Relaxed crystal structures

Pm2GeBr2 (R-3m), relaxed in vdW-DF3-opt2:
{"group": "R-3m", "cell": {"a": 4.21, "c": 29.496}, "sites": [["Pm", "6c", 0, 0, 0.3894], ["Ge", "3a", 0, 0, 0], ["Br", "6c", 0, 0, 0.2172]]}

Y2GeI2 (R-3m), relaxed in vdW-DF3-opt2:
{"group": "R-3m", "cell": {"a": 4.195, "c": 31.444}, "sites": [["Y", "6c", 0, 0, 0.3827], ["Ge", "3a", 0, 0, 0], ["I", "6c", 0, 0, 0.2204]]}

Y2CF2 (R-3m), relaxed in vdW-DF3-opt2:
{"group": "R-3m", "cell": {"a": 3.553, "c": 21.728}, "sites": [["Y", "6c", 0, 0, 0.3964], ["C", "3a", 0, 0, 0], ["F", "6c", 0, 0, 0.2169]]}

Sc2CCl2 (R-3m), relaxed in vdW-DF3-opt2:
{"group": "R-3m", "cell": {"a": 3.415, "c": 26.365}, "sites": [["Sc", "6c", 0, 0, 0.3798], ["C", "3a", 0, 0, 0], ["Cl", "6c", 0, 0, 0.2238]]}

Ti2CO2 (R-3m), relaxed in vdW-DF3-opt2:
{"group": "R-3m", "cell": {"a": 3.013, "c": 21.136}, "sites": [["Ti", "6c", 0, 0, 0.3949], ["C", "3a", 0, 0, 0], ["O", "6c", 0, 0, 0.2289]]}

Sb2Te2Se (R-3m), relaxed in vdW-DF3-opt2:
{"group": "R-3m", "cell": {"a": 4.227, "c": 29.742}, "sites": [["Sb", "6c", 0, 0, 0.3934], ["Se", "3a", 0, 0, 0], ["Te", "6c", 0, 0, 0.2145]]}

Sb2Te3 (R-3m), relaxed in vdW-DF3-opt2:
{"group": "R-3m", "cell": {"a": 4.315, "c": 30.261}, "sites": [["Sb", "6c", 0, 0, 0.3988], ["Te", "3a", 0, 0, 0], ["Te", "6c", 0, 0, 0.2111]]}

As2Te3 (R-3m), relaxed in vdW-DF3-opt2:
{"group": "R-3m", "cell": {"a": 4.077, "c": 29.223}, "sites": [["As", "6c", 0, 0, 0.3966], ["Te", "3a", 0, 0, 0], ["Te", "6c", 0, 0, 0.2152]]}

As2Te2Se (R-3m), relaxed in vdW-DF-cx:
{"group": "R-3m", "cell": {"a": 3.954, "c": 28.59}, "sites": [["As", "6c", 0, 0, 0.3913], ["Se", "3a", 0, 0, 0], ["Te", "6c", 0, 0, 0.2183]]}

As2Se3 (R-3m), relaxed in vdW-DF3-opt2:
{"group": "R-3m", "cell": {"a": 3.8, "c": 27.589}, "sites": [["As", "6c", 0, 0, 0.397], ["Se", "3a", 0, 0, 0], ["Se", "6c", 0, 0, 0.2163]]}

As2Te2S (R-3m), relaxed in vdW-DF-cx:
{"group": "R-3m", "cell": {"a": 3.897, "c": 28.359}, "sites": [["As", "6c", 0, 0, 0.3877], ["S", "3a", 0, 0, 0], ["Te", "6c", 0, 0, 0.221]]}

As2TeSe2 (R-3m), relaxed in vdW-DF-cx:
{"group": "R-3m", "cell": {"a": 3.883, "c": 27.464}, "sites": [["As", "6c", 0, 0, 0.403], ["Te", "3a", 0, 0, 0], ["Se", "6c", 0, 0, 0.2116]]}

Ge2TeBr2 (R-3m), relaxed in vdW-DF-cx:
{"group": "R-3m", "cell": {"a": 4.086, "c": 29.157}, "sites": [["Ge", "6c", 0, 0, 0.3943], ["Te", "3a", 0, 0, 0], ["Br", "6c", 0, 0, 0.2188]]}

SrSn2As2 (R-3m), relaxed in vdW-DF-cx:
{"group": "R-3m", "cell": {"a": 4.224, "c": 26.525}, "sites": [["As", "6c", 0, 0, 0.4064], ["Sr", "3a", 0, 0, 0], ["Sn", "6c", 0, 0, 0.2088]]}

SrSn2P2 (R-3m), relaxed in vdW-DF3-opt2:
{"group": "R-3m", "cell": {"a": 4.123, "c": 26.502}, "sites": [["P", "6c", 0, 0, 0.4055], ["Sr", "3a", 0, 0, 0], ["Sn", "6c", 0, 0, 0.2113]]}

SrGe2As2 (R-3m), relaxed in vdW-DF3-opt2:
{"group": "R-3m", "cell": {"a": 4.03, "c": 25.684}, "sites": [["As", "6c", 0, 0, 0.4132], ["Sr", "3a", 0, 0, 0], ["Ge", "6c", 0, 0, 0.2057]]}

BaSn2As2 (R-3m), relaxed in vdW-DF3-opt2:
{"group": "R-3m", "cell": {"a": 4.313, "c": 27.576}, "sites": [["As", "6c", 0, 0, 0.4093], ["Ba", "3a", 0, 0, 0], ["Sn", "6c", 0, 0, 0.2086]]}
